Relaxed structures: Sr3Bi2

In Sr3Bi2, every Sr atom was replaced by Ca or Ba. Each began in the structure of Sr3Bi2, and the atoms and the lattice relaxed within its symmetry.

Ca3Bi2 (R-3), relaxed in r2SCAN:
{"group": "R-3", "cell": {"a": 9.39, "c": 20.353}, "sites": [["Bi", "18f", 0.0107, 0.3749, 0.5806], ["Ca", "3a", 0, 0, 0], ["Ca", "6c", 0, 0, 0.1774], ["Ca", "18f", 0.0064, 0.2877, 0.4105]]}

Ca3Bi2 (R-3), relaxed in PBEsol:
{"group": "R-3", "cell": {"a": 9.321, "c": 19.961}, "sites": [["Bi", "18f", 0.0108, 0.3769, 0.5803], ["Ca", "3a", 0, 0, 0], ["Ca", "6c", 0, 0, 0.1783], ["Ca", "18f", 0.006, 0.2846, 0.4111]]}

Ba3Bi2 (R-3), relaxed in PBEsol:
{"group": "R-3", "cell": {"a": 10.342, "c": 21.673}, "sites": [["Ba", "3a", 0, 0, 0], ["Ba", "6c", 0, 0, 0.1848], ["Ba", "18f", 0.0053, 0.2861, 0.4114], ["Bi", "18f", 0.0149, 0.3799, 0.5793]]}

Ba3Bi2 (R-3), held on the lattice of Sr3Bi2, relaxed in r2SCAN:
{"group": "R-3", "cell": {"a": 9.933, "c": 21.308}, "sites": [["Ba", "3a", 0, 0, 0], ["Ba", "6c", 0, 0, 0.1837], ["Ba", "18f", 0.0075, 0.2822, 0.4108], ["Bi", "18f", 0.0134, 0.3809, 0.5797]]}

Ba3Bi2 (R-3), held on the lattice of Sr3Bi2, relaxed in PBEsol:
{"group": "R-3", "cell": {"a": 9.841, "c": 20.875}, "sites": [["Ba", "3a", 0, 0, 0], ["Ba", "6c", 0, 0, 0.1854], ["Ba", "18f", 0.0072, 0.2787, 0.4111], ["Bi", "18f", 0.0146, 0.3844, 0.5792]]}
